Relaxed structures: Fm-3m TiN(100) on I41/amd BaCu2O2(001)

4 cells of TiN(100) on 1 of BaCu2O2(001), with [01-1] along [100]; the film is strained by −4.9% and −4.9% in the plane and +1.8% along its normal. The learned potential PET-MAD placed the film on the substrate, for up to three pairs of terminations. DFT then relaxed up to 6 Å on each side of the interface, with the rest of the substrate held and the rest of the film rigid, and the same atoms of each slab alone.

The interface (8 Ba, 16 Cu, 24 N, 16 O and 24 Ti atoms), relaxed in r2SCAN+rVV10:
88
Lattice="5.6927 0 0 0 5.6927 0 0 0 44.8" pbc="T T F"
O 5.657 0.018 6.79
Cu 5.679 1.822 6.819
Ba 2.846 5.625 6.753
O 2.84 2.892 7.17
Cu 1.48 2.893 8.362
Cu 4.196 2.895 8.369
Ba 5.687 0.007 9.393
O 5.687 2.953 9.43
O 2.843 0.006 9.472
Cu 2.845 1.444 10.629
Cu 2.845 4.246 10.617
O 2.846 2.846 11.83
Ba 0 2.846 11.933
O 0 0 12.037
Cu 1.423 0 13.187
Cu 4.269 0 13.187
O 2.846 0 14.336
Ba 2.846 2.846 14.44
O 0 2.846 14.544
Cu 0 1.423 15.693
Cu 0 4.269 15.693
O 0 0 16.843
Ba 2.846 0 16.947
O 2.846 2.846 17.05
Cu 1.423 2.846 18.2
Cu 4.269 2.846 18.2
O 0 2.846 19.35
Ba 0 0 19.454
O 2.846 0 19.557
Cu 2.844 1.409 20.721
Cu 2.844 4.282 20.719
O 2.841 2.846 21.859
Ba 5.688 2.845 21.949
O 5.686 0.105 21.988
Cu 1.433 5.67 23.131
Cu 4.246 5.67 23.131
O 2.84 5.58 24.285
Ba 2.84 2.727 24.411
O 5.686 2.738 24.777
Cu 5.686 4.71 24.797
Ti 5.686 2.706 26.623
N 1.413 1.323 27.118
N 4.266 1.324 27.118
N 1.417 4.114 27.128
N 4.263 4.114 27.128
Ti 2.84 5.568 27.227
Ti 5.686 5.577 27.22
Ti 2.84 2.721 27.436
N 2.84 5.565 29.257
N 5.686 5.564 29.289
Ti 1.392 1.299 29.371
Ti 4.287 1.299 29.371
N 2.84 2.719 29.385
N 5.686 2.718 29.352
Ti 1.393 4.138 29.364
Ti 4.287 4.138 29.365
Ti 2.84 2.715 31.442
Ti 2.84 5.563 31.433
Ti 5.686 5.563 31.431
N 1.416 1.293 31.528
N 4.264 1.293 31.529
Ti 5.686 2.717 31.495
N 1.416 4.14 31.527
N 4.264 4.14 31.527
N 2.84 2.716 33.648
N 5.687 2.716 33.648
N 2.84 5.562 33.648
N 5.687 5.562 33.648
Ti 1.417 1.294 33.675
Ti 4.263 1.294 33.675
Ti 1.417 4.14 33.675
Ti 4.263 4.14 33.675
N 1.415 1.292 35.809
N 4.262 1.292 35.809
Ti 2.837 2.716 35.793
Ti 5.684 2.716 35.793
N 1.415 4.138 35.809
N 4.262 4.138 35.809
Ti 2.837 5.562 35.793
Ti 5.684 5.562 35.793
Ti 1.416 1.292 37.837
Ti 4.263 1.292 37.837
Ti 1.416 4.139 37.837
Ti 4.263 4.139 37.837
N 2.839 2.717 38.078
N 5.686 2.717 38.078
N 2.839 5.563 38.078
N 5.686 5.563 38.078

The slab of I41/amd BaCu2O2(001) alone (8 Ba, 16 Cu and 16 O atoms), relaxed in r2SCAN+rVV10:
40
Lattice="5.6927 0 0 0 5.6927 0 0 0 32" pbc="T T F"
O 5.657 0.018 7.089
Cu 5.679 1.822 7.118
Ba 2.846 5.625 7.053
O 2.84 2.892 7.469
Cu 1.48 2.893 8.662
Cu 4.196 2.895 8.668
Ba 5.687 0.007 9.693
O 5.687 2.953 9.73
O 2.843 0.006 9.771
Cu 2.845 1.444 10.929
Cu 2.845 4.246 10.917
O 2.846 2.846 12.129
Ba 0 2.846 12.233
O 0 0 12.336
Cu 1.423 0 13.486
Cu 4.269 0 13.486
O 2.846 0 14.636
Ba 2.846 2.846 14.739
O 0 2.846 14.843
Cu 0 1.423 15.993
Cu 0 4.269 15.993
O 0 0 17.142
Ba 2.846 0 17.246
O 2.846 2.846 17.35
Cu 1.423 2.846 18.5
Cu 4.269 2.846 18.5
O 0 2.846 19.649
Ba 0 0 19.753
O 2.846 0 19.857
Cu 2.851 4.285 21.049
Cu 2.85 1.409 21.05
O 2.856 2.85 22.207
O 0.026 0.083 22.266
Ba 0.012 2.84 22.283
Cu 1.504 0.049 23.334
Cu 4.238 0.039 23.341
O 2.861 0.058 24.519
Ba 2.895 2.77 24.92
O 5.527 2.885 24.92
Cu 0.081 4.654 24.877

The strained slab of Fm-3m TiN(100) alone (24 N and 24 Ti atoms), relaxed in r2SCAN+rVV10:
48
Lattice="5.6927 0 0 0 5.6927 0 0 0 24" pbc="T T F"
N 1.418 1.285 6.516
N 4.265 1.285 6.516
N 1.418 4.131 6.516
N 4.265 4.131 6.516
Ti 2.841 2.708 6.728
Ti 5.688 2.708 6.728
Ti 2.841 5.555 6.728
Ti 5.688 5.555 6.728
N 2.841 2.708 8.748
N 5.688 2.708 8.748
N 2.841 5.555 8.748
N 5.688 5.555 8.748
Ti 1.418 1.285 8.778
Ti 4.264 1.285 8.778
Ti 1.418 4.131 8.778
Ti 4.265 4.131 8.778
N 1.418 1.285 10.932
N 4.264 1.285 10.932
Ti 2.841 2.708 10.879
Ti 5.688 2.708 10.879
N 1.418 4.131 10.932
N 4.264 4.131 10.932
Ti 2.841 5.555 10.879
Ti 5.688 5.555 10.879
Ti 1.418 1.286 13.091
Ti 4.264 1.286 13.091
N 2.842 2.708 13.064
N 5.688 2.708 13.064
Ti 1.418 4.132 13.091
Ti 4.264 4.132 13.091
N 2.842 5.554 13.064
N 5.688 5.554 13.064
N 1.417 1.284 15.225
N 4.263 1.284 15.225
Ti 2.839 2.707 15.209
Ti 5.685 2.707 15.209
N 1.417 4.13 15.225
N 4.263 4.13 15.225
Ti 2.839 5.553 15.209
Ti 5.685 5.553 15.209
Ti 1.417 1.284 17.253
Ti 4.264 1.284 17.253
Ti 1.417 4.13 17.253
Ti 4.264 4.13 17.253
N 2.841 2.709 17.493
N 5.687 2.709 17.493
N 2.841 5.555 17.493
N 5.687 5.555 17.493
